Relaxed structures from a DFT study of interstitial F in Ta2O5 (C2/c)

They can include metastable forms and reference structures, such as a clean host or a free molecule. Learned potentials proposed many of the starting structures, and made any amorphous part.

A periodic cell (FO50Ta20, charge -1), relaxed in HSE06:
71
Lattice="6.4114 -7.3006 0.0282 -7.7548 -2.4335 5.341 -5.068 -7.3006 -5.3974" pbc="T T T"
Ta -0.76 -13.405 -4.158
O -5.391 -6.767 -4.071
Ta -3.613 -10.983 -3.964
Ta -3.619 -6.085 -3.932
O -1.74 -14.951 -3.395
O -1.788 -10.093 -3.374
O 2.115 -11.877 -2.808
O -4.282 -9.498 -2.826
O -0.775 -12.43 -2.603
O -7.178 -10.012 -2.595
O -0.974 -7.529 -2.531
O -6.091 -12.83 -1.952
O -3.3 -11.847 -2.013
O 3.158 -9.424 -2.023
O -3.361 -6.943 -1.995
Ta -1.429 -10.99 -1.425
Ta -7.872 -8.5 -1.449
O -6.076 -7.853 -1.373
Ta -1.445 -6.068 -1.396
O 0.345 -5.425 -1.363
O 0.331 -10.267 -1.304
Ta -4.305 -8.522 -1.273
Ta 2.141 -6.092 -1.28
Ta -4.395 -13.31 -1.198
Ta 2.106 -10.93 -1.229
O -2.426 -14.278 -0.686
O -8.814 -11.831 -0.708
O -2.463 -9.439 -0.692
O 3.973 -6.975 -0.679
O -2.476 -4.519 -0.697
O -4.95 -5.152 -0.175
O -4.917 -14.886 -0.15
O -4.971 -10.021 -0.127
O 1.471 -7.56 -0.124
O 1.506 -2.701 -0.119
O -7.842 -14.353 0.036
O -1.302 -11.954 0.106
O -7.883 -9.475 0.097
O -1.474 -2.157 0.103
F -5.819 -12.56 0.241
O -1.475 -7.044 0.152
O -3.674 -12.459 0.64
O -10.402 -10.066 0.631
O -3.956 -7.668 0.649
O 2.473 -5.213 0.68
O -3.952 -2.763 0.663
Ta -2.126 -8.595 1.233
Ta -8.479 -6.133 1.228
O -0.323 -4.299 1.218
Ta -2.122 -3.65 1.246
Ta -8.577 -10.951 1.253
O -0.325 -9.205 1.349
O -6.697 -6.841 1.308
Ta -4.995 -11.066 1.38
Ta -4.952 -6.113 1.382
Ta 1.44 -8.477 1.47
O -6.873 -11.372 1.751
O -3.164 -5.206 1.946
O -3.129 -10.154 1.96
O -9.546 -7.626 1.98
O -5.517 -9.452 2.518
O -5.627 -4.623 2.533
O 0.875 -7.07 2.644
O -2.223 -7.688 2.801
O -8.472 -5.168 2.796
O -4.618 -6.94 3.337
O -4.599 -2.126 3.343
Ta -2.769 -10.962 3.897
Ta -2.783 -6.093 3.866
O -0.991 -10.275 4.006
Ta -5.625 -3.653 4.083

A periodic cell (FO50Ta20, charge +3), relaxed in DD-RSH-CAM:
71
Lattice="6.4114 -7.3006 0.0282 -7.7548 -2.4335 5.341 -5.068 -7.3006 -5.3974" pbc="T T T"
Ta -0.776 -13.536 -4.315
O -5.416 -6.787 -4.11
Ta -3.589 -6.172 -3.992
Ta -3.585 -10.97 -3.907
O -1.794 -14.888 -3.306
O -1.753 -10.098 -3.308
O 1.8 -11.952 -2.73
O -4.245 -9.516 -2.749
O -0.45 -12.344 -2.584
O -7.224 -9.994 -2.598
O -0.864 -7.529 -2.564
O 0.779 -12.639 -2.049
O -3.136 -11.886 -2.007
O 3.082 -9.451 -1.984
O -3.356 -6.941 -2.014
Ta -1.495 -10.845 -1.352
Ta -7.871 -8.546 -1.447
Ta -1.546 -6.089 -1.414
O -6.035 -12.656 -1.287
O -6.105 -7.865 -1.346
O 0.251 -5.416 -1.318
Ta -4.267 -13.351 -1.185
O 0.325 -10.235 -1.219
Ta -4.346 -8.494 -1.243
Ta 1.971 -6.125 -1.156
Ta 2.121 -10.741 -1.044
O -8.862 -11.835 -0.658
O -2.47 -14.288 -0.624
O -2.463 -9.386 -0.61
O 3.967 -7.028 -0.632
O -2.59 -4.551 -0.632
O -4.954 -14.837 -0.098
O -4.957 -9.976 -0.103
O 1.44 -7.586 -0.051
O 1.49 -2.719 -0.058
O -7.883 -14.362 0.091
O -1.453 -11.94 0.119
O -7.903 -9.493 0.113
O -1.531 -7.035 0.141
F -4.954 -5.057 0.126
O -1.5 -2.244 0.102
O -10.388 -10.083 0.648
O -3.945 -12.473 0.683
O -3.997 -7.624 0.692
O 2.476 -5.237 0.718
O -4 -2.741 0.699
Ta -8.529 -6.111 1.203
Ta -8.492 -10.979 1.26
Ta -2.147 -8.498 1.313
Ta -2.08 -3.71 1.289
O -6.737 -11.62 1.379
Ta -4.96 -10.914 1.443
O -0.373 -9.162 1.419
O -6.747 -6.783 1.355
O -0.314 -4.335 1.408
Ta 1.372 -8.473 1.58
Ta -4.976 -6.245 1.684
O -9.693 -7.579 2.017
O -3.141 -10.071 2.062
O -3.14 -5.216 2.083
O -5.636 -9.489 2.619
O 0.762 -7.002 2.631
O -5.645 -4.64 2.596
O -2.167 -7.527 2.847
O -8.553 -5.156 2.778
O -4.681 -7.001 3.414
O -4.643 -2.107 3.361
Ta -2.702 -11.012 3.921
Ta -2.712 -6.03 3.994
Ta -5.609 -3.688 4.137
O -7.396 -3.007 4.056

A periodic cell (FO50Ta20, charge +2, net moment 1 μB), relaxed in DD-RSH-CAM:
71
Lattice="6.4114 -7.3006 0.0282 -7.7548 -2.4335 5.341 -5.068 -7.3006 -5.3974" pbc="T T T"
Ta -0.788 -13.415 -4.098
O -5.396 -6.722 -4.041
Ta -3.555 -6.226 -4.037
Ta -3.617 -10.974 -3.915
O -1.812 -14.941 -3.309
O -1.794 -10.074 -3.329
O 2.11 -11.669 -2.996
O -4.295 -9.49 -2.798
O -0.851 -12.41 -2.563
O -7.227 -10.004 -2.581
O -0.836 -7.546 -2.58
O -4.892 -5.074 -2.115
O -3.297 -11.827 -1.968
O -3.31 -6.978 -2.044
O 3.09 -9.356 -1.93
Ta -1.471 -10.951 -1.4
Ta -7.856 -8.517 -1.43
Ta -1.501 -6.105 -1.434
O -6.067 -12.705 -1.282
Ta -4.306 -8.522 -1.263
O -6.086 -7.857 -1.338
O 0.28 -5.45 -1.292
Ta -4.28 -13.345 -1.182
O 0.326 -10.278 -1.249
Ta 2.031 -6.171 -1.12
Ta 2.146 -10.725 -1.019
O -8.871 -11.858 -0.671
O -2.467 -14.277 -0.639
O -2.483 -9.409 -0.643
O 3.938 -6.995 -0.594
O -2.612 -4.563 -0.649
O -4.924 -14.908 -0.149
O -4.964 -9.986 -0.104
O 1.428 -7.633 -0.058
O 1.464 -2.731 -0.072
O -7.905 -14.358 0.121
O -1.493 -11.93 0.147
O -7.91 -9.509 0.103
O -1.526 -7.053 0.121
O -1.52 -2.244 0.125
F -5.056 -5.038 0.171
O -10.378 -10.129 0.626
O -3.979 -12.505 0.709
O -4.002 -7.621 0.676
O 2.426 -5.236 0.722
O -4.012 -2.765 0.722
Ta -8.484 -11.011 1.247
Ta -2.135 -8.534 1.269
Ta -8.56 -6.087 1.253
Ta -2.104 -3.72 1.316
O -6.728 -11.634 1.384
O -0.37 -9.18 1.426
O -6.778 -6.795 1.376
O -0.342 -4.35 1.398
Ta -4.954 -10.902 1.457
Ta 1.38 -8.465 1.606
Ta -5.003 -6.277 1.665
O -9.641 -7.629 2.002
O -3.143 -10.07 2.053
O -3.161 -5.226 2.07
O -5.635 -9.471 2.604
O 0.752 -6.992 2.619
O -5.666 -4.662 2.593
O -2.184 -7.55 2.816
O -8.601 -5.129 2.798
O -4.679 -7.004 3.413
O -4.654 -2.121 3.366
Ta -2.77 -10.938 3.996
Ta -2.745 -6.081 3.986
Ta -5.631 -3.704 4.117
O -7.411 -3.009 4.081

A periodic cell (FO50Ta20, charge +1), relaxed in DD-RSH-CAM:
71
Lattice="6.4114 -7.3006 0.0282 -7.7548 -2.4335 5.341 -5.068 -7.3006 -5.3974" pbc="T T T"
Ta -0.802 -13.414 -4.095
O -5.428 -6.749 -4.08
Ta -3.648 -10.985 -3.895
Ta -3.643 -6.089 -3.906
O -1.813 -14.955 -3.328
O -1.808 -10.061 -3.306
O 2.108 -11.439 -3.169
O -4.319 -9.523 -2.763
O -0.858 -12.431 -2.554
O -7.242 -10.002 -2.587
O -0.776 -7.546 -2.543
O -4.673 -5.16 -2.274
O -3.303 -11.851 -1.976
O -3.231 -7.083 -1.993
O 3.106 -9.362 -1.941
Ta -1.464 -10.967 -1.399
Ta -7.853 -8.51 -1.434
Ta -1.478 -6.126 -1.402
O -6.069 -12.72 -1.287
O 0.342 -10.342 -1.259
O -6.08 -7.862 -1.333
O 0.293 -5.439 -1.274
Ta -4.285 -13.409 -1.207
Ta 2.16 -10.861 -1.177
Ta -4.295 -8.542 -1.234
Ta 2.038 -6.167 -1.126
O -8.888 -11.838 -0.656
O -2.461 -14.276 -0.638
O -2.475 -9.427 -0.614
O 3.922 -6.985 -0.598
O -2.56 -4.574 -0.642
O -4.919 -14.92 -0.138
O -4.959 -9.992 -0.078
O 1.419 -7.626 -0.059
O 1.459 -2.694 -0.03
O -7.925 -14.349 0.121
O -7.924 -9.482 0.103
F -5.027 -5.087 0.089
O -1.517 -2.222 0.13
O -1.486 -11.936 0.153
O -1.504 -7.058 0.165
O -3.969 -12.501 0.7
O -10.413 -10.042 0.687
O -4.002 -7.616 0.71
O 2.414 -5.23 0.725
O -4.009 -2.802 0.656
O -6.773 -11.579 1.35
Ta -8.552 -10.966 1.258
Ta -2.145 -8.536 1.297
Ta -8.575 -6.083 1.263
Ta -2.143 -3.697 1.291
O -0.371 -9.194 1.422
O -6.776 -6.767 1.383
O -0.368 -4.339 1.381
Ta -4.986 -10.94 1.465
Ta 1.404 -8.549 1.549
Ta -5.005 -6.235 1.678
O -3.153 -10.065 2.062
O -9.619 -7.619 2.059
O -3.173 -5.217 2.072
O -5.637 -9.477 2.61
O 0.776 -7.044 2.61
O -5.655 -4.636 2.633
O -2.189 -7.546 2.839
O -8.591 -5.12 2.802
O -4.682 -6.995 3.413
O -4.65 -2.123 3.365
Ta -2.796 -10.932 3.989
Ta -2.755 -6.058 4
O -1.023 -10.295 4.087
Ta -5.656 -3.653 4.17

A periodic cell (FO50Ta20, net moment 1 μB), relaxed in DD-RSH-CAM:
71
Lattice="6.4114 -7.3006 0.0282 -7.7548 -2.4335 5.341 -5.068 -7.3006 -5.3974" pbc="T T T"
Ta -0.808 -13.349 -4.157
O -5.443 -6.754 -4.068
Ta -3.68 -6.116 -3.963
Ta -3.667 -10.947 -3.937
O -1.77 -14.909 -3.347
O -1.82 -10.048 -3.309
O 2.133 -11.926 -2.779
O -4.348 -9.463 -2.831
O -0.822 -12.32 -2.682
O -7.231 -9.991 -2.626
O -0.829 -7.557 -2.595
O -3.303 -11.775 -1.998
O 3.102 -9.419 -1.999
O -3.331 -6.951 -2.044
Ta -7.871 -8.546 -1.467
O -6.095 -12.726 -1.39
Ta -1.494 -10.882 -1.446
O 0.307 -10.286 -1.401
O -6.13 -7.821 -1.351
Ta -1.487 -6.118 -1.422
Ta -4.341 -8.483 -1.284
Ta 2.073 -6.059 -1.251
O 0.285 -5.426 -1.332
Ta -4.307 -13.35 -1.241
Ta 2.084 -10.945 -1.24
O -2.546 -9.287 -0.796
O -2.518 -14.346 -0.662
O -8.888 -11.85 -0.707
O 3.925 -6.967 -0.662
O -2.485 -4.556 -0.679
O -1.372 -12.529 -0.32
O -4.979 -14.822 -0.106
O -4.967 -9.987 -0.123
O 1.465 -7.541 -0.108
O -4.987 -5.112 -0.119
O 1.457 -2.675 -0.077
O -7.887 -14.357 0.022
O -7.88 -9.495 0.09
O -1.5 -7.089 0.101
O -1.499 -2.192 0.085
F -1.344 -10.673 0.537
O -10.388 -10.056 0.627
O -3.997 -7.629 0.64
O -3.978 -2.756 0.645
O -3.895 -12.46 0.661
O 2.421 -5.18 0.675
Ta -8.545 -10.97 1.2
Ta -2.099 -8.625 1.203
Ta -2.149 -3.665 1.217
O -6.77 -11.628 1.315
Ta -8.578 -6.199 1.274
O -0.368 -4.318 1.335
Ta -4.992 -10.943 1.426
O -6.769 -6.778 1.409
Ta -4.985 -6.119 1.408
O -0.273 -8.949 1.529
Ta 1.517 -8.464 1.465
O -9.561 -7.666 1.982
O -3.163 -5.194 1.987
O -3.223 -10.035 2.052
O -5.68 -9.488 2.561
O 0.88 -6.947 2.6
O -5.632 -4.618 2.562
O -2.211 -7.566 2.715
O -8.572 -5.092 2.714
O -4.66 -6.97 3.337
O -4.632 -2.105 3.35
Ta -2.822 -10.929 3.923
Ta -2.8 -6.101 3.866
O -1.034 -10.303 4.023
Ta -5.647 -3.648 4.089

A periodic cell (FO50Ta20, charge -1), relaxed in DD-RSH-CAM:
71
Lattice="6.4114 -7.3006 0.0282 -7.7548 -2.4335 5.341 -5.068 -7.3006 -5.3974" pbc="T T T"
Ta -0.766 -13.4 -4.165
O -5.392 -6.733 -4.07
Ta -3.609 -10.976 -3.956
Ta -3.615 -6.083 -3.924
O -1.74 -14.941 -3.387
O -1.79 -10.081 -3.368
O 2.133 -11.89 -2.785
O -4.269 -9.506 -2.806
O -0.792 -12.418 -2.622
O -7.194 -10.004 -2.618
O -0.981 -7.523 -2.555
O -3.301 -11.852 -2.018
O 3.152 -9.434 -2.035
O -3.362 -6.954 -2.005
O -6.095 -12.863 -1.928
Ta -7.877 -8.506 -1.455
Ta -1.433 -10.992 -1.433
O -6.077 -7.886 -1.37
Ta -1.447 -6.073 -1.408
O 0.345 -5.462 -1.358
O 0.335 -10.295 -1.322
Ta -4.302 -8.524 -1.267
Ta 2.146 -6.1 -1.271
Ta -4.392 -13.311 -1.191
Ta 2.112 -10.937 -1.219
O -2.414 -14.292 -0.675
O -8.818 -11.842 -0.704
O -2.463 -9.446 -0.687
O 3.973 -6.982 -0.671
O -2.472 -4.53 -0.689
O -4.936 -5.139 -0.151
O -4.909 -14.857 -0.122
O -4.955 -10.015 -0.108
O 1.485 -7.548 -0.098
O 1.514 -2.69 -0.097
O -7.846 -14.36 0.021
O -1.314 -11.959 0.084
O -7.899 -9.491 0.076
O -1.491 -7.055 0.127
O -1.488 -2.17 0.078
F -5.79 -12.529 0.234
O -3.668 -12.46 0.635
O -10.409 -10.05 0.622
O -3.96 -7.661 0.642
O 2.475 -5.201 0.675
O -3.952 -2.756 0.655
Ta -8.588 -10.949 1.24
Ta -2.133 -8.591 1.222
Ta -8.484 -6.128 1.218
O -0.324 -4.272 1.243
Ta -2.127 -3.645 1.234
O -0.327 -9.169 1.349
O -6.694 -6.805 1.31
Ta -4.987 -11.063 1.382
Ta -4.946 -6.108 1.394
Ta 1.442 -8.472 1.481
O -6.873 -11.357 1.712
O -3.124 -10.147 1.965
O -9.543 -7.621 1.986
O -3.161 -5.201 1.955
O -5.508 -9.469 2.542
O -5.614 -4.632 2.556
O 0.889 -7.079 2.668
O -2.244 -7.679 2.778
O -8.484 -5.16 2.777
O -4.622 -6.953 3.331
O -4.602 -2.133 3.337
Ta -2.775 -10.969 3.883
Ta -2.796 -6.099 3.861
O -0.993 -10.304 4.007
Ta -5.623 -3.659 4.092

A periodic cell (FO50Ta20, atomic moments summing to 0.9 μB), relaxed in r2SCAN:
71
Lattice="6.4114 -7.3006 0.0282 -7.7548 -2.4335 5.341 -5.068 -7.3006 -5.3974" pbc="T T T"
Ta -0.717 -13.424 -4.103
O -5.347 -6.814 -4.067
Ta -3.594 -10.988 -3.961
Ta -3.588 -6.059 -3.984
O -1.749 -14.954 -3.379
O -1.758 -10.068 -3.384
O 2.148 -11.894 -2.811
O -4.281 -9.506 -2.803
O -0.69 -12.429 -2.553
O -7.163 -10.004 -2.573
O -0.759 -7.564 -2.549
O -3.169 -11.868 -2.081
O 3.168 -9.396 -2.047
O -3.257 -6.923 -2.024
O -6.148 -12.928 -1.6
O -6.057 -7.756 -1.47
Ta -1.405 -10.948 -1.441
Ta -7.829 -8.475 -1.448
Ta -1.391 -6.051 -1.42
O 0.363 -10.205 -1.345
Ta -4.261 -8.41 -1.333
O 0.368 -5.353 -1.319
Ta -4.315 -13.267 -1.245
Ta 2.136 -10.909 -1.245
Ta 2.133 -6.109 -1.214
O -2.432 -14.256 -0.686
O -8.846 -11.83 -0.714
O -2.504 -9.431 -0.704
O 3.982 -6.975 -0.656
O -2.438 -4.529 -0.696
F -5.086 -11.199 -0.641
O -4.935 -14.829 -0.166
O -4.974 -5.113 -0.185
O 1.438 -7.568 -0.086
O 1.473 -2.696 -0.122
O -7.844 -14.349 0.119
O -1.413 -11.903 0.133
O -7.805 -9.47 0.107
O -1.411 -7.064 0.13
O -1.429 -2.18 0.125
O -5.009 -9.325 0.3
O -10.333 -10.063 0.641
O -3.872 -7.545 0.644
O 2.493 -5.222 0.702
O -3.929 -2.768 0.666
O -3.878 -12.602 0.763
Ta -8.481 -10.971 1.224
Ta -2.079 -8.578 1.231
Ta -8.484 -6.122 1.236
O -6.705 -6.847 1.289
O -0.309 -4.367 1.346
Ta -2.1 -3.67 1.268
O -6.708 -11.674 1.357
Ta -4.921 -10.977 1.375
O -0.306 -9.261 1.368
Ta -4.986 -6.039 1.405
Ta 1.458 -8.517 1.493
O -3.097 -10.144 1.967
O -9.495 -7.665 1.979
O -3.137 -5.215 1.976
O -5.635 -4.58 2.533
O -5.636 -9.576 2.629
O 0.845 -7.029 2.614
O -2.205 -7.691 2.814
O -8.454 -5.154 2.81
O -4.656 -6.981 3.321
O -4.588 -2.094 3.374
Ta -2.746 -10.949 3.929
Ta -2.87 -6.14 3.915
O -0.98 -10.22 4.043
Ta -5.618 -3.62 4.126
